Relaxed point defects in BaSr2Ge4Se (I4/mcm)

Each is one defect in a periodic cell, named by the atoms that it adds and removes. Nearby atoms may have rearranged, and its site needn't be the most stable one. Unless it was free, the lattice is the bulk crystal's, which may come from another functional.

One Se vacancy (Ba8Ge32Se7Sr16), relaxed in r2SCAN+rVV10:
63
Lattice="-8.4906 -8.4906 0 0 -16.9812 0 -16.9812 -16.9812 12.5678" pbc="T T T"
Sr -6.959 -22.711 0
Sr -5.756 -18.488 0
Sr -2.761 -15.449 0
Sr -6.984 -14.247 0
Se -4.245 -12.736 0
Sr -1.507 -11.225 0
Sr -5.73 -10.023 0
Se 0 -8.491 0
Sr -2.735 -6.984 0
Se -4.245 -4.245 0
Sr -1.532 -2.761 0
Ge -9.393 -22.175 2.248
Ge -3.297 -17.884 2.248
Ge -7.588 -11.788 2.248
Ge -5.194 -7.588 2.248
Ge -7.571 -20.31 2.274
Ge -5.161 -16.061 2.274
Ge -9.411 -13.652 2.274
Ge -3.329 -9.411 2.274
Ba -12.736 -21.227 3.143
Ba -8.491 -16.981 3.141
Ba -12.736 -12.736 3.143
Ba -8.491 -8.491 3.1
Ge -13.641 -26.403 3.986
Ge -11.81 -24.552 3.995
Ge -7.571 -22.153 3.995
Ge -9.422 -20.322 3.986
Ge -13.662 -17.901 3.995
Ge -11.831 -16.05 3.986
Ge -7.559 -13.641 3.986
Ge -9.41 -11.81 3.995
Sr -15.476 -28.214 6.284
Sr -11.225 -26.98 6.284
Sr -14.239 -23.967 6.284
Sr -9.999 -22.738 6.284
Se -12.736 -21.227 6.284
Sr -15.473 -19.715 6.284
Sr -11.233 -18.487 6.284
Se -8.491 -16.981 6.284
Sr -14.247 -15.473 6.284
Sr -9.996 -14.239 6.284
Se -12.736 -12.736 6.284
Se -8.491 -8.491 6.284
Ge -16.062 -30.643 8.573
Ge -17.913 -28.812 8.582
Ge -13.641 -26.403 8.582
Ge -11.81 -24.552 8.573
Ge -16.05 -22.132 8.582
Ge -17.901 -20.3 8.573
Ge -13.662 -17.901 8.573
Ge -11.831 -16.05 8.582
Ba -16.981 -25.472 9.427
Ba -12.736 -21.227 9.424
Ba -12.736 -12.736 9.424
Ba -16.981 -16.981 9.468
Ge -20.278 -34.865 10.319
Ge -22.143 -33.042 10.294
Ge -17.884 -30.665 10.319
Ge -16.061 -28.801 10.294
Ge -20.31 -26.392 10.294
Ge -22.175 -24.569 10.319
Ge -17.901 -22.143 10.294
Ge -16.078 -20.278 10.319
